Relaxed structures from a DFT study of Gd in place of Hf at the 180° domain wall on (010) in polar orthorhombic (Pca21) Hf0.5Zr0.5O2

They can include metastable forms and reference structures, such as a clean host or a free molecule. Learned potentials proposed many of the starting structures, and made any amorphous part.

The defect with the wall at one place (GdHf35O144Zr36, charge -1), relaxed in r2SCAN+rVV10:
216
Lattice="5.0629 5.2509 0 -5.0629 5.2509 0 -0.0001 0.0004 45.5355" pbc="T T T"
O 1.244 3.774 0.006
O -1.266 4.11 0.035
O 3.797 4.11 0.036
O -3.846 6.321 0.027
O 1.217 6.32 0.028
O 1.244 9.025 0.007
Hf 0.021 2.56 1.208
Zr -2.471 5.353 1.229
Zr 2.592 5.353 1.229
Hf 0.021 7.811 1.207
O 1.751 1.962 2.244
O 1.751 7.213 2.244
O -0.776 0.814 2.282
O -0.776 6.065 2.282
O -0.838 3.469 2.807
O -0.838 8.72 2.807
O -3.373 4.555 2.853
O 1.69 4.555 2.853
Zr -2.561 2.803 3.883
Zr 2.502 2.803 3.883
Hf -0.032 5.142 3.901
Hf -0.032 10.393 3.901
O -1.27 1.468 4.901
O -3.817 6.482 4.899
O 1.246 6.482 4.899
O -1.27 6.719 4.901
O 1.248 3.864 5.254
O -1.267 4.084 5.253
O 3.796 4.085 5.253
O 1.247 9.115 5.254
Hf -0.014 2.504 6.252
Zr -2.544 5.442 6.258
Zr 2.519 5.442 6.258
Hf -0.014 7.755 6.252
O 1.796 1.981 7.241
O 1.796 7.232 7.241
O -0.725 0.765 7.268
O -0.725 6.016 7.268
O -0.725 3.392 7.925
O -0.725 8.643 7.925
O -3.267 4.605 7.952
O 1.796 4.605 7.952
Zr -2.541 2.816 8.939
Zr 2.522 2.816 8.939
Hf -0.011 5.13 8.945
Hf -0.011 10.381 8.945
O -1.26 1.46 9.939
O -3.808 6.489 9.938
O 1.255 6.489 9.938
O -1.26 6.711 9.939
O 1.25 3.858 10.294
O -1.266 4.093 10.292
O 3.797 4.093 10.292
O 1.25 9.109 10.294
Hf -0.023 2.516 11.296
Zr -2.553 5.43 11.314
Zr 2.51 5.43 11.314
Hf -0.023 7.767 11.296
O 1.702 1.932 12.339
O 1.702 7.183 12.339
O -0.826 6.093 12.385
O 4.236 6.093 12.386
O -0.765 3.441 12.912
O -3.301 4.587 12.949
O 1.762 4.587 12.949
O -0.765 8.692 12.912
Zr -2.458 2.728 13.969
Zr 2.605 2.728 13.969
Hf 0.034 5.189 13.99
Hf 0.034 10.439 13.99
O -1.243 1.488 15.156
O 1.229 3.698 15.167
O -1.286 4.193 15.203
O 3.777 4.193 15.202
O -3.797 6.401 15.183
O 1.266 6.4 15.184
O -1.243 6.74 15.155
O 1.23 8.948 15.166
Hf -0.062 2.692 16.411
Zr -2.639 5.161 16.44
Zr 2.424 5.161 16.44
Hf -0.062 7.943 16.411
O -1.781 3.303 17.421
O -1.781 8.553 17.419
O 0.748 4.43 17.463
O 0.745 9.683 17.461
O 0.862 1.762 17.954
O -1.667 5.973 18.006
O 3.396 5.972 18.007
O 0.864 7.012 17.953
Hf 0.028 0.115 19.102
Hf 0.027 5.367 19.102
Zr -2.505 7.704 19.084
Zr 2.559 7.701 19.084
O 1.256 3.785 20.072
O -1.261 4.03 20.065
O 3.801 4.029 20.063
O 1.256 9.034 20.064
O -1.236 1.389 20.426
O -3.783 6.428 20.418
O 1.28 6.424 20.419
O -1.236 6.641 20.421
Hf 0.014 8.008 21.45
Hf 0.014 2.756 21.45
Zr -2.522 5.063 21.458
Zr 2.545 5.061 21.462
O -1.811 3.264 22.395
O 0.714 4.502 22.433
O -1.81 8.513 22.397
O 0.699 9.768 22.407
O 0.74 1.868 23.103
O -1.771 5.901 23.128
O 3.286 5.89 23.14
O 0.751 7.111 23.094
Hf 0.048 5.397 24.147
Zr -2.487 7.684 24.143
Zr 2.593 7.678 24.14
Hf 0.057 0.129 24.153
O 1.31 9.071 25.005
O 1.302 3.833 25.091
O -1.214 3.989 25.074
O -1.217 9.233 25.089
O -1.202 1.355 25.508
O -3.742 6.46 25.466
O 1.308 6.474 25.49
O -1.209 6.622 25.485
Hf 0.047 2.78 26.485
Zr -2.468 5.047 26.482
Zr 2.559 5.056 26.492
Hf 0.055 8.029 26.468
O -4.266 4.498 27.303
O 0.672 4.579 27.423
O -1.779 3.267 27.458
O -1.744 8.577 27.492
O 0.8 1.992 28.135
O -1.829 5.894 28.221
O 3.068 5.934 28.204
O 0.64 7.205 28.23
Gd 0.028 0.093 29.163
Hf 0.03 5.397 29.186
Zr -2.49 7.685 29.211
Zr 2.546 7.687 29.204
O 1.261 3.856 30.151
O -1.233 3.998 30.172
O 3.763 3.907 30.274
O 1.323 9.005 30.283
O -1.297 1.409 30.636
O 1.258 6.431 30.578
O -1.222 6.579 30.587
O -3.732 6.543 30.67
Hf 0.025 2.767 31.529
Zr -2.51 5.056 31.55
Zr 2.54 5.057 31.548
Hf 0.007 7.991 31.559
O -1.795 3.292 32.573
O 0.711 4.503 32.568
O -1.809 8.521 32.597
O 0.696 9.761 32.577
O 0.662 1.899 33.292
O -1.83 5.89 33.298
O 3.219 5.884 33.304
O 0.699 7.128 33.274
Hf -0.008 0.138 34.24
Hf -0.001 5.384 34.243
Zr -2.544 7.679 34.244
Zr 2.539 7.683 34.232
O 1.264 9.066 35.247
O 1.26 3.821 35.253
O -1.251 3.999 35.255
O 3.81 4 35.261
O -1.278 1.379 35.647
O -3.826 6.433 35.649
O 1.239 6.436 35.642
O -1.274 6.625 35.642
Hf -0.001 2.757 36.587
Zr -2.534 5.058 36.59
Zr 2.53 5.061 36.591
Hf 0.001 8.009 36.581
O -1.816 3.275 37.603
O 0.705 4.487 37.631
O -1.817 8.525 37.603
O 0.706 9.736 37.63
O 0.676 1.875 38.301
O -1.844 5.89 38.326
O 3.22 5.89 38.327
O 0.678 7.126 38.299
Hf -0.023 0.127 39.281
Hf -0.024 5.379 39.281
Zr -2.556 7.687 39.273
Zr 2.506 7.686 39.273
O 1.242 3.797 40.309
O -1.273 4.014 40.307
O 3.79 4.015 40.307
O 1.242 9.048 40.309
O -1.294 1.402 40.662
O -3.841 6.406 40.659
O 1.222 6.407 40.659
O -1.294 6.654 40.662
Hf -0.005 2.738 41.631
Zr -2.538 5.077 41.65
Zr 2.525 5.077 41.65
Hf -0.005 7.989 41.631
O -1.701 3.342 42.72
O -1.701 8.594 42.72
O 0.829 4.388 42.772
O 0.829 9.639 42.772
O 0.725 1.806 43.267
O -1.803 5.924 43.309
O 3.259 5.924 43.309
O 0.725 7.057 43.267
Zr 2.405 2.532 44.295
Hf -0.081 5.318 44.323
Hf 4.982 5.318 44.323
Zr 2.405 7.783 44.295
O -1.298 1.565 45.526
O -1.298 6.816 45.526

The defect with the wall at one place (GdHf35O144Zr36, charge -1), relaxed in r2SCAN+rVV10:
216
Lattice="5.0629 5.2509 0 -5.0629 5.2509 0 -0.0001 0.0004 45.5355" pbc="T T T"
O -3.824 6.307 0.003
O 1.239 6.307 0.004
Hf 0.015 2.558 1.211
Zr -2.471 5.339 1.241
Zr 2.593 5.339 1.241
Hf 0.015 7.808 1.211
O 1.734 1.946 2.22
O 1.734 7.197 2.222
O -0.795 6.071 2.264
O 4.27 6.07 2.262
O -0.912 3.49 2.752
O -3.445 4.527 2.805
O 1.618 4.526 2.804
O -0.911 8.74 2.752
Zr -2.605 2.799 3.884
Zr 2.459 2.796 3.883
Hf -0.074 5.134 3.902
Hf -0.074 10.386 3.902
O -1.302 1.466 4.864
O -3.847 6.471 4.863
O 1.215 6.471 4.865
O -1.302 6.715 4.872
O 1.19 3.86 5.221
O -1.326 4.076 5.219
O 3.737 4.072 5.218
O 1.19 9.112 5.226
Hf -0.06 2.492 6.25
Zr -2.591 5.439 6.262
Zr 2.476 5.437 6.259
Hf -0.06 7.744 6.251
O 1.765 1.989 7.196
O -0.759 5.998 7.233
O 4.319 5.983 7.206
O 1.766 7.237 7.195
O -0.796 3.389 7.894
O -3.331 4.611 7.941
O 1.727 4.6 7.929
O -0.784 8.632 7.903
Zr -2.638 2.823 8.94
Zr 2.441 2.816 8.943
Hf -0.094 5.104 8.948
Hf -0.102 10.372 8.953
O -1.356 1.429 9.805
O 1.171 1.268 9.889
O 1.168 6.511 9.874
O -1.348 6.667 9.891
O 1.164 3.879 10.285
O -1.353 4.026 10.29
O 3.697 4.04 10.266
O 1.156 9.146 10.309
Hf -0.1 2.472 11.268
Zr -2.605 5.445 11.293
Zr 2.422 5.454 11.282
Hf -0.093 7.721 11.285
O 4.22 6.002 12.103
O -0.717 5.922 12.223
O 1.698 1.923 12.292
O 1.732 7.233 12.258
O -0.847 8.509 12.935
O -0.685 3.295 13.03
O -3.113 4.566 13.004
O 1.783 4.606 13.022
Zr -2.591 2.813 14.005
Zr 2.446 2.817 14.012
Hf -0.076 5.103 13.986
Gd -0.072 10.408 13.963
O 1.188 6.503 14.972
O -1.305 6.645 14.952
O 1.256 1.343 15.074
O -1.368 1.495 15.083
O 1.176 3.922 15.388
O -1.303 4.07 15.378
O 1.252 9.092 15.435
O 3.686 3.959 15.47
Zr -2.585 5.443 16.348
Hf -0.07 7.733 16.33
Hf -0.052 2.51 16.36
Zr 2.465 5.444 16.35
O 1.764 1.98 17.397
O -0.756 5.998 17.369
O 4.322 5.99 17.377
O 1.749 7.209 17.373
O -0.745 3.373 18.074
O -3.265 4.617 18.104
O 1.784 4.612 18.099
O -0.709 8.602 18.093
Zr -2.586 2.818 19.033
Zr 2.498 2.823 19.045
Hf -0.045 5.117 19.044
Hf -0.038 10.363 19.04
O -1.31 1.435 20.047
O -3.856 6.501 20.06
O 1.205 6.502 20.056
O -1.307 6.68 20.053
O 1.228 3.877 20.443
O -1.286 4.065 20.442
O 3.78 4.068 20.45
O 1.231 9.122 20.447
Hf -0.047 2.493 21.382
Zr -2.576 5.44 21.392
Zr 2.487 5.444 21.391
Hf -0.046 7.744 21.387
O 1.771 1.976 22.403
O -0.751 6.014 22.431
O 4.311 6.016 22.43
O 1.77 7.227 22.403
O -0.725 3.376 23.099
O -3.267 4.612 23.127
O 1.797 4.612 23.126
O -0.723 8.626 23.102
Zr -2.553 2.816 24.074
Zr 2.509 2.815 24.073
Hf -0.024 5.122 24.081
Hf -0.025 10.374 24.081
O -1.289 1.453 25.109
O -3.837 6.487 25.107
O 1.226 6.487 25.107
O -1.29 6.704 25.109
O 1.247 3.848 25.462
O -1.27 4.094 25.459
O 3.793 4.095 25.46
O 1.247 9.099 25.463
Hf -0.042 2.512 26.431
Zr -2.573 5.425 26.45
Zr 2.49 5.425 26.45
Hf -0.043 7.763 26.431
O 1.654 1.908 27.52
O 1.654 7.159 27.519
O -0.875 6.113 27.571
O 4.188 6.113 27.571
O -0.772 3.444 28.068
O -3.306 4.578 28.11
O 1.756 4.577 28.109
O -0.771 8.695 28.068
Zr -2.453 2.718 29.095
Zr 2.61 2.718 29.095
Hf 0.033 5.183 29.123
Hf 0.033 10.435 29.123
O -1.29 1.475 30.341
O 1.251 3.685 30.326
O -1.291 6.726 30.342
O 1.251 8.936 30.326
O -1.264 4.18 30.363
O 3.799 4.18 30.363
O -3.844 6.39 30.371
O 1.219 6.391 30.371
Hf -0.068 2.689 31.543
Hf -0.069 7.94 31.543
Zr -2.64 5.148 31.565
Zr 2.423 5.148 31.565
O -1.798 3.288 32.58
O 0.729 4.436 32.617
O -1.798 8.539 32.58
O 0.729 9.687 32.618
O 0.79 1.781 33.143
O 0.791 7.031 33.143
O -1.738 5.945 33.189
O 3.325 5.945 33.189
Hf -0.016 0.108 34.237
Hf -0.016 5.359 34.237
Zr -2.55 7.697 34.219
Zr 2.513 7.697 34.219
O 1.222 3.781 35.237
O -1.294 4.019 35.235
O 3.769 4.019 35.235
O 1.222 9.032 35.237
O -1.296 1.385 35.59
O -3.843 6.416 35.589
O 1.219 6.416 35.589
O -1.295 6.636 35.59
Hf -0.034 2.745 36.587
Zr -2.567 5.058 36.594
Zr 2.496 5.058 36.594
Hf -0.034 7.996 36.587
O -1.843 3.269 37.577
O 0.678 4.484 37.603
O -1.844 8.52 37.577
O 0.678 9.735 37.603
O 0.677 1.857 38.261
O -1.844 5.895 38.287
O 3.219 5.895 38.287
O 0.677 7.108 38.261
Hf -0.037 0.119 39.281
Hf -0.037 5.37 39.281
Zr -2.57 7.684 39.275
Zr 2.493 7.684 39.275
O 1.212 3.789 40.275
O -1.302 4.011 40.274
O 3.761 4.011 40.274
O 1.212 9.04 40.275
O -1.298 1.391 40.63
O -3.845 6.407 40.628
O 1.218 6.407 40.628
O -1.298 6.642 40.63
Hf -0.025 2.733 41.632
Zr -2.558 5.07 41.649
Zr 2.505 5.07 41.649
Hf -0.025 7.984 41.632
O -1.751 3.316 42.674
O 0.777 4.408 42.72
O -1.751 8.567 42.674
O 0.777 9.659 42.72
O 0.717 1.809 43.248
O 0.717 7.06 43.248
O -1.81 5.912 43.285
O 3.253 5.912 43.285
Zr 2.411 2.521 44.304
Hf -0.081 5.312 44.326
Hf 4.982 5.312 44.325
Zr 2.41 7.772 44.304
O -1.277 1.552 45.502
O 1.196 3.761 45.49
O -1.313 4.1 45.52
O 3.75 4.1 45.52
O -1.276 6.803 45.503
O 1.197 9.012 45.491

The defect with the wall at one place (GdHf35O144Zr36, charge -1), relaxed in r2SCAN+rVV10:
216
Lattice="5.0629 5.2509 0 -5.0629 5.2509 0 -0.0001 0.0004 45.5355" pbc="T T T"
O -1.262 4.107 0.014
O 3.801 4.107 0.013
O -3.816 6.32 0.017
O 1.246 6.32 0.017
Hf 0.042 2.562 1.206
Zr -2.447 5.352 1.23
Zr 2.616 5.352 1.23
Hf 0.042 7.813 1.206
O 1.769 1.961 2.232
O 1.769 7.212 2.233
O -0.758 0.818 2.272
O -0.758 6.069 2.272
O -0.836 3.479 2.785
O -3.37 4.549 2.834
O 1.693 4.549 2.834
O -0.836 8.731 2.785
Zr -2.548 2.804 3.881
Zr 2.515 2.804 3.88
Hf -0.018 5.143 3.899
Hf -0.018 10.394 3.899
O -1.251 1.472 4.887
O -3.798 6.481 4.885
O 1.265 6.481 4.885
O -1.251 6.723 4.887
O 1.257 3.865 5.238
O -1.258 4.086 5.237
O 3.805 4.086 5.237
O 1.257 9.116 5.238
Hf 0.001 2.505 6.249
Hf 0.001 7.756 6.249
Zr -2.529 5.444 6.257
Zr 2.534 5.444 6.256
O 1.811 1.983 7.227
O 1.811 7.234 7.227
O -0.71 0.765 7.253
O -0.71 6.015 7.253
O -0.718 3.396 7.91
O -3.26 4.603 7.936
O 1.803 4.604 7.936
O -0.718 8.647 7.91
Zr -2.531 2.816 8.937
Zr 2.531 2.816 8.937
Hf -0.001 5.132 8.943
Hf -0.002 10.383 8.943
O -1.245 1.462 9.925
O -3.794 6.49 9.923
O 1.27 6.489 9.924
O -1.245 6.713 9.923
O 1.255 3.86 10.28
O -1.26 4.092 10.278
O 3.802 4.093 10.278
O 1.255 9.11 10.279
Hf -0.012 2.517 11.294
Zr -2.542 5.431 11.311
Zr 2.52 5.43 11.312
Hf -0.013 7.768 11.294
O 1.721 1.939 12.32
O 1.719 7.189 12.322
O -0.808 6.086 12.365
O 4.253 6.089 12.369
O -0.759 3.44 12.902
O -3.298 4.587 12.934
O 1.764 4.588 12.937
O -0.763 8.691 12.899
Zr -2.454 2.728 13.968
Zr 2.604 2.731 13.97
Hf 0.036 5.192 13.989
Hf 0.037 10.438 13.987
O -1.225 1.491 15.142
O -1.224 6.745 15.135
O 1.225 8.948 15.149
O 1.223 3.702 15.159
O -1.293 4.198 15.19
O 3.768 4.197 15.188
O -3.776 6.404 15.157
O 1.285 6.4 15.165
Hf -0.062 2.696 16.41
Zr -2.643 5.164 16.44
Zr 2.424 5.161 16.445
Hf -0.058 7.947 16.41
O -1.786 3.303 17.402
O -1.784 8.551 17.404
O 0.728 9.699 17.423
O 0.747 4.429 17.461
O 0.875 1.758 17.936
O 0.884 7.004 17.933
O -1.65 5.976 17.995
O 3.408 5.965 18.006
Hf 0.049 0.11 19.105
Hf 0.041 5.38 19.102
Zr -2.495 7.703 19.083
Zr 2.586 7.693 19.081
O -1.236 4.018 20.045
O 1.284 9.039 19.978
O 1.281 3.805 20.067
O 3.823 4.01 20.061
O -1.218 1.373 20.442
O -3.76 6.443 20.395
O 1.289 6.456 20.424
O -1.226 6.641 20.42
Hf 0.026 2.775 21.449
Zr -2.488 5.058 21.445
Hf 0.036 8.025 21.433
Zr 2.54 5.06 21.455
O -4.273 4.495 22.269
O -1.784 3.276 22.425
O 0.669 4.574 22.392
O -1.748 8.584 22.461
O 0.806 1.981 23.081
O -1.825 5.902 23.173
O 3.075 5.946 23.153
O 0.643 7.199 23.182
Gd 0.018 0.092 24.124
Hf 0.022 5.395 24.149
Zr -2.498 7.686 24.173
Zr 2.538 7.69 24.165
O 1.251 3.852 25.112
O -1.242 4.001 25.134
O 3.753 3.91 25.237
O 1.314 9.004 25.244
O 1.251 6.429 25.536
O -1.23 6.581 25.545
O -1.306 1.411 25.595
O -3.74 6.542 25.628
Hf 0.018 2.765 26.492
Zr -2.519 5.057 26.512
Zr 2.532 5.058 26.512
Hf -0.001 7.991 26.522
O -1.802 3.291 27.533
O 0.704 4.504 27.529
O 0.689 9.762 27.537
O -1.817 8.52 27.557
O 0.696 7.127 28.234
O 0.66 1.899 28.254
O -1.833 5.889 28.259
O 3.217 5.883 28.265
Hf -0.009 0.139 29.203
Hf -0.003 5.384 29.206
Zr -2.545 7.677 29.207
Zr 2.538 7.682 29.195
O 1.259 3.823 30.211
O -1.252 3.997 30.213
O 3.808 3.998 30.218
O 1.263 9.068 30.205
O -1.277 1.376 30.609
O -3.825 6.435 30.611
O 1.24 6.439 30.603
O -1.273 6.621 30.605
Hf -0.001 2.759 31.547
Hf 0 8.011 31.542
Zr -2.534 5.055 31.551
Zr 2.529 5.059 31.552
O -1.83 3.267 32.553
O 0.69 4.496 32.58
O -1.831 8.517 32.552
O 0.691 9.746 32.579
O 0.674 1.882 33.268
O -1.846 5.883 33.293
O 3.218 5.883 33.294
O 0.676 7.132 33.265
Hf -0.009 0.134 34.245
Hf -0.01 5.386 34.245
Zr -2.542 7.679 34.236
Zr 2.521 7.679 34.237
O 1.254 3.815 35.242
O -1.262 3.995 35.24
O 3.801 3.995 35.24
O 1.254 9.066 35.242
O -1.277 1.374 35.634
O -3.824 6.436 35.632
O 1.238 6.437 35.632
O -1.277 6.625 35.633
Hf -0.004 2.757 36.583
Zr -2.537 5.057 36.59
Zr 2.526 5.057 36.59
Hf -0.005 8.008 36.584
O -1.823 3.273 37.588
O 0.697 4.491 37.615
O -1.823 8.524 37.589
O 0.697 9.742 37.615
O 0.68 1.875 38.288
O -1.841 5.89 38.314
O 3.222 5.89 38.314
O 0.68 7.126 38.288
Hf -0.018 0.128 39.28
Hf -0.018 5.379 39.28
Zr -2.551 7.686 39.273
Zr 2.512 7.686 39.273
O 1.243 3.799 40.292
O -1.272 4.013 40.291
O 3.791 4.013 40.291
O 1.244 9.05 40.292
O -1.282 1.399 40.649
O -3.829 6.411 40.647
O 1.234 6.411 40.647
O -1.283 6.65 40.649
Hf 0.002 2.739 41.629
Zr -2.531 5.077 41.647
Zr 2.532 5.077 41.647
Hf 0.002 7.99 41.629
O -1.709 3.333 42.697
O -4.243 4.402 42.746
O 0.82 4.402 42.746
O -1.709 8.584 42.697
O 0.737 1.814 43.26
O -1.791 5.919 43.3
O 3.272 5.919 43.3
O 0.737 7.064 43.26
Hf -0.061 0.069 44.322
Zr 2.428 2.53 44.297
Hf -0.061 5.32 44.322
Zr 2.427 7.781 44.297
O -1.268 1.562 45.514
O 1.247 3.775 45.519
O -1.268 6.813 45.515
O 1.247 9.026 45.519

The defect with the wall at one place (GdHf35O144Zr36, charge -1), relaxed in r2SCAN+rVV10:
216
Lattice="5.0629 5.2509 0 -5.0629 5.2509 0 -0.0001 0.0004 45.5355" pbc="T T T"
O -1.257 4.103 0.011
O 3.806 4.102 0.011
O -3.811 6.317 0.014
O 1.252 6.317 0.014
Hf 0.05 2.555 1.204
Zr -2.442 5.347 1.227
Zr 2.621 5.347 1.227
Hf 0.051 7.806 1.204
O 1.781 1.956 2.229
O 1.781 7.207 2.229
O -0.746 0.807 2.267
O -0.746 6.058 2.267
O -0.822 3.469 2.787
O -3.356 4.543 2.834
O 1.707 4.543 2.834
O -0.823 8.72 2.786
Zr -2.536 2.796 3.879
Zr 2.526 2.796 3.879
Hf -0.007 5.134 3.896
Hf -0.007 10.385 3.896
O -1.239 1.461 4.882
O -3.785 6.473 4.879
O 1.278 6.473 4.879
O -1.239 6.712 4.882
O 1.269 3.859 5.237
O -1.246 4.073 5.237
O 3.817 4.073 5.236
O 1.269 9.11 5.237
Hf 0.016 2.492 6.244
Hf 0.016 7.743 6.244
Zr -2.514 5.436 6.251
Zr 2.548 5.436 6.251
O -0.681 0.745 7.24
O 1.839 1.98 7.214
O -0.681 5.996 7.239
O 1.839 7.231 7.214
O -0.694 3.379 7.912
O -3.236 4.598 7.939
O 1.827 4.598 7.939
O -0.694 8.63 7.912
Zr -2.52 2.811 8.934
Zr 2.542 2.812 8.934
Hf 0.01 5.114 8.939
Hf 0.01 10.365 8.939
O -1.234 1.434 9.897
O -3.78 6.494 9.895
O 1.283 6.493 9.895
O -1.233 6.685 9.896
O 1.27 3.872 10.285
O -1.246 4.056 10.284
O 3.816 4.057 10.283
O 1.27 9.122 10.285
Hf 0.016 2.485 11.279
Zr -2.515 5.439 11.287
Zr 2.548 5.439 11.287
Hf 0.016 7.735 11.278
O 1.844 1.979 12.24
O 1.84 7.227 12.243
O -0.681 0.745 12.268
O -0.678 5.994 12.268
O -0.681 3.375 12.943
O -0.686 8.628 12.938
O -3.225 4.594 12.965
O 1.837 4.595 12.968
Zr -2.506 2.8 13.97
Zr 2.555 2.806 13.97
Hf 0.025 5.118 13.975
Hf 0.022 10.365 13.972
O -3.768 6.479 14.933
O 1.301 6.472 14.947
O -1.213 6.701 14.943
O -1.218 1.443 14.951
O 1.277 3.85 15.307
O -1.239 4.076 15.302
O 3.822 4.079 15.299
O 1.273 9.094 15.293
Hf 0.013 2.502 16.326
Zr -2.517 5.423 16.331
Zr 2.546 5.411 16.349
Hf 0.011 7.755 16.329
O 1.757 1.934 17.322
O 1.739 7.166 17.349
O -0.791 0.83 17.404
O -0.786 6.071 17.398
O -0.724 3.428 17.929
O -3.286 4.56 17.919
O -0.76 8.675 17.912
O 1.785 4.577 17.978
Zr -2.416 2.702 18.991
Hf 0.066 5.188 19.026
Zr -2.453 7.955 19.008
Hf 0.073 10.407 19.012
O -3.724 6.39 20.103
O 1.25 8.92 20.113
O -1.198 1.478 20.206
O 1.243 3.692 20.205
O -1.277 4.19 20.205
O 3.794 4.162 20.215
O 1.305 6.401 20.21
O -1.203 6.747 20.199
Hf -0.082 2.751 21.471
Zr -2.597 5.198 21.451
Zr 2.457 5.155 21.451
Hf -0.031 7.987 21.45
O -4.243 4.458 22.325
O -1.745 3.39 22.507
O 0.732 4.539 22.468
O -1.696 8.666 22.546
O 0.932 1.875 22.93
O 3.221 6.099 23.017
O -1.714 6.012 23.087
O 0.742 7.14 23.112
Gd -0.02 0.092 24.111
Hf 0 5.394 24.148
Zr 2.522 7.734 24.15
Zr -2.511 7.721 24.157
O 1.21 3.833 25.12
O -1.28 4.046 25.162
O 3.716 3.951 25.264
O 1.275 9.004 25.251
O 1.22 6.424 25.521
O -1.265 6.619 25.526
O -1.343 1.44 25.572
O -3.78 6.54 25.602
Hf -0.017 2.769 26.497
Zr -2.561 5.08 26.517
Zr 2.494 5.076 26.523
Hf -0.033 8.001 26.527
O -1.826 3.304 27.543
O 0.683 4.506 27.538
O 0.67 9.767 27.549
O -1.835 8.534 27.572
O 0.648 1.901 28.248
O 0.683 7.13 28.229
O -1.845 5.904 28.255
O 3.206 5.899 28.262
Hf -0.03 0.147 29.209
Hf -0.025 5.393 29.209
Zr -2.566 7.688 29.212
Zr 2.517 7.695 29.197
O 1.238 3.83 30.216
O -1.273 4.008 30.219
O 3.788 4.01 30.225
O 1.242 9.075 30.21
O -1.298 1.387 30.61
O -3.846 6.442 30.614
O 1.218 6.446 30.605
O -1.294 6.631 30.607
Hf -0.019 8.018 31.547
Hf -0.021 2.767 31.552
Zr -2.554 5.064 31.555
Zr 2.508 5.069 31.555
O -1.847 3.275 32.557
O 0.674 4.503 32.584
O -1.848 8.525 32.556
O 0.675 9.752 32.584
O 0.66 1.889 33.271
O -1.86 5.89 33.297
O 3.205 5.89 33.297
O 0.662 7.139 33.269
Hf -0.022 0.141 34.249
Hf -0.023 5.393 34.249
Zr -2.555 7.685 34.239
Zr 2.508 7.684 34.24
O 1.243 3.821 35.244
O -1.274 4.001 35.242
O 3.789 4.001 35.243
O 1.242 9.072 35.245
O -1.289 1.38 35.637
O -3.836 6.441 35.635
O 1.227 6.442 35.635
O -1.289 6.631 35.637
Hf -0.014 2.762 36.586
Zr -2.547 5.063 36.592
Zr 2.516 5.062 36.592
Hf -0.014 8.013 36.587
O -1.832 3.277 37.59
O 0.689 4.495 37.617
O -1.832 8.528 37.59
O 0.689 9.746 37.617
O 0.673 1.88 38.291
O -1.847 5.894 38.316
O 3.216 5.894 38.316
O 0.674 7.131 38.29
Hf -0.023 0.132 39.282
Hf -0.023 5.383 39.282
Zr -2.555 7.689 39.275
Zr 2.508 7.689 39.275
O 1.24 3.802 40.293
O -1.275 4.015 40.292
O 3.788 4.015 40.292
O 1.24 9.053 40.293
O -3.832 6.413 40.648
O 1.231 6.413 40.648
O -1.286 1.402 40.651
O -1.286 6.653 40.651
Hf 0.001 2.74 41.63
Zr -2.533 5.079 41.647
Zr 2.53 5.079 41.647
Hf 0.001 7.992 41.63
O -1.709 3.335 42.697
O -4.242 4.403 42.746
O 0.82 4.403 42.746
O -1.709 8.586 42.697
O 0.739 1.816 43.26
O -1.788 5.92 43.299
O 3.275 5.92 43.299
O 0.739 7.066 43.261
Hf -0.059 0.069 44.322
Zr 2.432 2.528 44.298
Hf -0.059 5.319 44.322
Zr 2.432 7.779 44.297
O -1.264 1.559 45.514
O 1.253 3.773 45.521
O -1.263 6.81 45.515
O 1.253 9.024 45.521
